Relaxed structures from a DFT study of the gas-phase reaction H2O + Si(OCH3)(OSiH3)3 → CH3OH + Si(OH)(OSiH3)3; second reactant: a molecular model of a methoxy group, surface modeled: silica

They can include metastable forms and fragments. Learned potentials proposed many of the starting structures.

The products' complex (1 C, 14 H, 5 O and 4 Si atoms, singlet), relaxed in ωB97X-D3(BJ):
24
pbc="F F F"
O 0.76 -1.94 -0.054
H 1.203 -0.697 -1.67
H 0.693 -2.868 0.187
C 1.511 0.927 -2.763
H 2.605 1 -2.63
H 1.294 0.461 -3.74
H 1.091 1.944 -2.76
O 0.899 0.22 -1.697
Si -0.151 -0.903 0.843
O -1.455 -0.395 0.032
Si -1.92 0.747 -1.056
H -1.115 1.986 -0.932
H -3.335 1.07 -0.734
H -1.867 0.222 -2.441
O 0.759 0.342 1.311
Si 2.003 1.299 0.832
H 2.593 1.868 2.072
H 1.534 2.419 -0.018
H 3.054 0.522 0.128
O -0.679 -1.725 2.143
Si -2.062 -1.638 3.031
H -3.161 -2.357 2.338
H -2.455 -0.221 3.24
H -1.799 -2.284 4.34
